Relaxed surfaces of NbSc13Ge7Se7 (R3)

Miller indices refer to the conventional cell with roughly a = 10.2 Å, c = 19.1 Å. A slab's termination, or an adsorbate's site, needn't be the most stable one. Unless it was free, the lattice is the bulk crystal's, which may come from another functional.

A (3-1-24) slab (21 Ge, 3 Nb, 39 Sc and 21 Se atoms), relaxed in RPBE with the first 55 atoms held:
84
Lattice="8.8109 0 0 -3.3137 24.5113 0 0 0 20.6911" pbc="T T F"
Ge 3.651 1.814 6.092
Ge 1.904 5.325 6.08
Ge 0.13 8.834 6.115
Ge -1.561 12.24 6.114
Ge 5.517 15.797 6.09
Ge 3.797 19.3 6.095
Ge 2.058 22.802 6.104
Se 0.072 0.033 6.177
Se 7.148 3.539 6.181
Se 5.454 7.116 6.201
Se 3.741 10.531 6.195
Se 1.93 14.04 6.195
Se -1.503 21.034 6.205
Se 0.243 17.544 6.27
Sc 6.203 0.881 6.406
Sc 1.057 2.702 6.377
Sc 4.462 4.4 6.355
Sc -0.71 6.187 6.406
Sc 2.731 7.886 6.36
Sc 1.014 11.388 6.386
Sc 4.642 13.19 6.398
Sc -0.757 14.891 6.385
Sc 2.916 16.718 6.386
Sc -2.459 18.383 6.378
Sc 1.208 20.185 6.386
Sc 4.604 21.891 6.363
Sc -0.525 23.715 6.378
Nb 6.563 9.771 6.526
Sc 3.589 1.76 8.984
Ge 1.02 2.675 9.027
Se 4.554 4.418 9.04
Sc 1.847 5.272 8.984
Ge -0.725 6.172 9.047
Se 2.823 7.937 9.026
Sc 0.136 8.76 9.022
Ge 6.377 9.696 9.006
Se 1.086 11.433 9.037
Sc -1.611 12.314 9.008
Ge 4.619 13.197 9.036
Se -0.627 14.985 9.04
Sc 5.465 15.789 8.977
Se -2.326 18.423 9.038
Sc 3.774 19.289 8.977
Se 4.692 21.944 9.044
Sc 1.991 22.782 8.997
Ge -0.58 23.684 9.029
Sc 0.155 0.097 9.064
Se 6.287 0.929 9.09
Sc 7.258 3.558 9.071
Sc 5.517 7.065 9.067
Sc 3.776 10.61 9.063
Sc 2.026 14.084 9.103
Ge 2.869 16.709 9.055
Ge 1.169 20.153 9.051
Sc -1.438 21.083 9.093
Nb 0.469 17.672 9.18
Nb 6.573 1.064 11.6
Sc 1.021 2.662 11.658
Sc 4.614 4.463 11.703
Sc -0.779 6.173 11.691
Sc 2.913 7.986 11.701
Sc 6.32 9.659 11.661
Sc 1.186 11.483 11.715
Sc 4.588 13.163 11.688
Sc -0.543 14.97 11.677
Sc 2.87 16.664 11.698
Sc -2.294 18.501 11.679
Sc 1.128 20.207 11.692
Sc 4.767 21.961 11.713
Sc -0.591 23.663 11.679
Se 3.739 1.807 11.891
Se 1.945 5.315 11.895
Se 0.213 8.825 11.898
Se -1.516 12.326 11.889
Se 5.584 15.844 11.875
Ge 0.285 17.589 11.866
Se 3.832 19.332 11.91
Se 2.135 22.885 11.889
Ge 0.09 0.086 11.995
Ge 7.207 3.505 11.996
Ge 5.452 7.046 11.973
Ge 3.739 10.556 11.959
Ge 1.994 14.073 11.999
Ge -1.478 21.074 12.005

A (3-1-24) slab (21 Ge, 3 Nb, 39 Sc and 21 Se atoms), relaxed in RPBE with the first 29 atoms held:
84
Lattice="8.8109 0 0 -3.3137 24.5113 0 0 0 20.6911" pbc="T T F"
Ge 0.089 0.086 6.198
Ge 7.206 3.504 6.196
Ge 5.452 7.046 6.219
Ge 3.74 10.556 6.232
Ge 1.996 14.072 6.191
Ge -1.476 21.076 6.186
Se 3.74 1.806 6.304
Se 1.944 5.315 6.298
Se 0.213 8.825 6.294
Se -1.515 12.326 6.303
Se 5.587 15.845 6.317
Ge 0.29 17.59 6.308
Se 3.835 19.332 6.282
Se 2.137 22.886 6.304
Sc 1.019 2.662 6.535
Sc 4.613 4.462 6.489
Sc -0.779 6.173 6.502
Sc 2.914 7.986 6.491
Sc 6.32 9.659 6.53
Sc 1.187 11.483 6.477
Sc 4.589 13.162 6.504
Sc -0.54 14.97 6.514
Sc 2.875 16.662 6.491
Sc -2.291 18.504 6.512
Sc 1.131 20.21 6.497
Sc 4.768 21.96 6.48
Sc -0.59 23.664 6.514
Nb 6.572 1.062 6.593
Nb 0.486 17.674 8.977
Sc 0.179 0.106 9.141
Se 6.31 0.928 9.135
Sc 7.281 3.557 9.141
Ge -0.717 6.162 9.143
Sc 5.544 7.073 9.125
Sc 3.79 10.618 9.126
Se 1.087 11.436 9.138
Sc 2.048 14.102 9.084
Ge 2.879 16.707 9.142
Se -2.309 18.423 9.147
Ge 1.176 20.16 9.14
Sc -1.403 21.09 9.09
Se 4.705 21.944 9.142
Ge -0.571 23.681 9.143
Sc 3.591 1.755 9.182
Ge 1.033 2.681 9.174
Se 4.564 4.422 9.158
Sc 1.84 5.265 9.215
Se 2.83 7.937 9.166
Sc 0.128 8.748 9.156
Ge 6.385 9.702 9.156
Sc -1.62 12.318 9.161
Ge 4.617 13.201 9.152
Se -0.621 14.995 9.152
Sc 5.446 15.783 9.197
Sc 3.754 19.279 9.193
Sc 1.992 22.768 9.166
Nb 6.566 9.774 11.642
Sc 6.209 0.876 11.805
Sc 1.069 2.702 11.826
Sc 4.468 4.4 11.836
Sc -0.702 6.19 11.79
Sc 2.733 7.889 11.826
Sc 1.019 11.392 11.786
Sc 4.646 13.193 11.792
Sc -0.755 14.893 11.801
Sc 2.919 16.72 11.809
Sc -2.452 18.382 11.802
Sc 1.214 20.183 11.804
Sc 4.614 21.887 11.817
Sc -0.514 23.712 11.802
Se 0.247 17.543 11.92
Se 0.086 0.03 12.021
Se 7.157 3.541 12.026
Se 5.461 7.12 11.988
Se 3.748 10.533 11.991
Se 1.935 14.041 11.995
Se -1.494 21.033 11.979
Ge 3.658 1.811 12.092
Ge 1.91 5.326 12.118
Ge 0.133 8.839 12.063
Ge -1.557 12.242 12.058
Ge 5.518 15.798 12.095
Ge 3.803 19.299 12.088
Ge 2.065 22.797 12.079

A (3-1-24) slab with H added as an adsorbate (21 Ge, 1 H, 3 Nb, 39 Sc and 21 Se atoms), relaxed in RPBE with the first 55 atoms held:
85
Lattice="8.8109 0 0 -3.3137 24.5113 0 0 0 20.6911" pbc="T T F"
Ge 3.651 1.814 6.092
Ge 1.904 5.325 6.08
Ge 0.13 8.834 6.115
Ge -1.561 12.24 6.114
Ge 5.517 15.797 6.09
Ge 3.797 19.3 6.095
Ge 2.058 22.802 6.104
Se 0.072 0.033 6.177
Se 7.148 3.539 6.181
Se 5.454 7.116 6.201
Se 3.741 10.531 6.195
Se 1.93 14.04 6.195
Se -1.503 21.034 6.205
Se 0.243 17.544 6.27
Sc 6.203 0.881 6.406
Sc 1.057 2.702 6.377
Sc 4.462 4.4 6.355
Sc -0.71 6.187 6.406
Sc 2.731 7.886 6.36
Sc 1.014 11.388 6.386
Sc 4.642 13.19 6.398
Sc -0.757 14.891 6.385
Sc 2.916 16.718 6.386
Sc -2.459 18.383 6.378
Sc 1.208 20.185 6.386
Sc 4.604 21.891 6.363
Sc -0.525 23.715 6.378
Nb 6.563 9.771 6.526
Sc 3.589 1.76 8.984
Ge 1.02 2.675 9.027
Se 4.554 4.418 9.04
Sc 1.847 5.272 8.984
Ge -0.725 6.172 9.047
Se 2.823 7.937 9.026
Sc 0.136 8.76 9.022
Ge 6.377 9.696 9.006
Se 1.086 11.433 9.037
Sc -1.611 12.314 9.008
Ge 4.619 13.197 9.036
Se -0.627 14.985 9.04
Sc 5.465 15.789 8.977
Se -2.326 18.423 9.038
Sc 3.774 19.289 8.977
Se 4.692 21.944 9.044
Sc 1.991 22.782 8.997
Ge -0.58 23.684 9.029
Sc 0.155 0.097 9.064
Se 6.287 0.929 9.09
Sc 7.258 3.558 9.071
Sc 5.517 7.065 9.067
Sc 3.776 10.61 9.063
Sc 2.026 14.084 9.103
Ge 2.869 16.709 9.055
Ge 1.169 20.153 9.051
Sc -1.438 21.083 9.093
Nb 0.468 17.669 9.176
Sc 1.041 2.671 11.668
Sc 4.623 4.465 11.709
Sc -0.763 6.194 11.692
Sc 2.92 7.991 11.701
Sc 6.324 9.666 11.661
Sc 1.188 11.489 11.716
Sc 4.59 13.168 11.689
Sc -0.544 14.973 11.676
Sc 2.873 16.668 11.7
Sc -2.289 18.508 11.68
Sc 1.138 20.209 11.693
Sc 4.776 21.969 11.719
Sc -0.551 23.673 11.684
Nb 6.622 1.089 11.781
Se 3.719 1.825 11.846
Se 2.134 22.844 11.845
Se 1.956 5.324 11.888
Se 0.219 8.834 11.9
Se -1.515 12.328 11.888
Se 5.587 15.847 11.876
Ge 0.288 17.59 11.868
Se 3.837 19.333 11.908
Ge 0.131 0.082 12.023
Ge 7.231 3.539 12.027
Ge 5.461 7.05 11.968
Ge 3.741 10.561 11.959
Ge 1.995 14.077 11.997
Ge -1.47 21.079 11.996
H 6.292 0.927 13.529

A (3-1-24) slab with H added as an adsorbate (21 Ge, 1 H, 3 Nb, 39 Sc and 21 Se atoms), relaxed in RPBE with the first 29 atoms held:
85
Lattice="8.8109 0 0 -3.3137 24.5113 0 0 0 20.6911" pbc="T T F"
Ge 0.089 0.086 6.198
Ge 7.206 3.504 6.196
Ge 5.452 7.046 6.219
Ge 3.74 10.556 6.232
Ge 1.996 14.072 6.191
Ge -1.476 21.076 6.186
Se 3.74 1.806 6.304
Se 1.944 5.315 6.298
Se 0.213 8.825 6.294
Se -1.515 12.326 6.303
Se 5.587 15.845 6.317
Ge 0.29 17.59 6.308
Se 3.835 19.332 6.282
Se 2.137 22.886 6.304
Sc 1.019 2.662 6.535
Sc 4.613 4.462 6.489
Sc -0.779 6.173 6.502
Sc 2.914 7.986 6.491
Sc 6.32 9.659 6.53
Sc 1.187 11.483 6.477
Sc 4.589 13.162 6.504
Sc -0.54 14.97 6.514
Sc 2.875 16.662 6.491
Sc -2.291 18.504 6.512
Sc 1.131 20.21 6.497
Sc 4.768 21.96 6.48
Sc -0.59 23.664 6.514
Nb 6.572 1.062 6.593
Nb 0.486 17.674 8.977
Sc 0.183 0.106 9.14
Se 6.315 0.923 9.143
Sc 3.641 1.738 9.148
Sc 7.29 3.557 9.138
Ge -0.728 6.168 9.144
Sc 5.533 7.087 9.115
Sc 3.78 10.622 9.123
Se 1.079 11.44 9.138
Sc 2.043 14.1 9.083
Ge 2.877 16.705 9.143
Se -2.312 18.419 9.148
Ge 1.176 20.156 9.142
Sc -1.404 21.079 9.079
Se 4.703 21.941 9.144
Ge -0.566 23.681 9.146
Ge 1.069 2.674 9.208
Se 4.562 4.424 9.155
Sc 1.829 5.278 9.207
Se 2.817 7.946 9.164
Sc 0.115 8.757 9.158
Ge 6.374 9.711 9.155
Sc -1.624 12.32 9.16
Ge 4.612 13.203 9.152
Se -0.624 14.998 9.152
Sc 5.445 15.779 9.194
Sc 3.756 19.274 9.193
Sc 1.992 22.758 9.162
Nb 6.534 9.795 11.644
Sc 6.183 0.834 11.804
Sc 4.414 4.51 11.804
Sc -0.736 6.218 11.787
Sc 2.699 7.925 11.821
Sc 1.005 11.4 11.787
Sc 4.634 13.193 11.792
Sc -0.757 14.896 11.802
Sc 2.914 16.71 11.81
Sc -2.46 18.364 11.802
Sc 1.211 20.16 11.805
Sc 4.589 21.876 11.818
Sc -0.558 23.618 11.785
Sc 0.969 2.771 11.853
Se 0.243 17.537 11.928
Se 0.054 0.03 12.019
Se 7.105 3.561 12.035
Se 5.428 7.133 11.988
Se 3.735 10.54 11.993
Se 1.928 14.04 11.999
Se -1.51 21.01 11.986
Ge 3.548 1.801 12.07
Ge 1.873 5.357 12.123
Ge 0.105 8.854 12.07
Ge -1.568 12.25 12.063
Ge 5.513 15.789 12.101
Ge 3.799 19.288 12.088
Ge 2.039 22.779 12.084
H 4.774 1.712 13.16
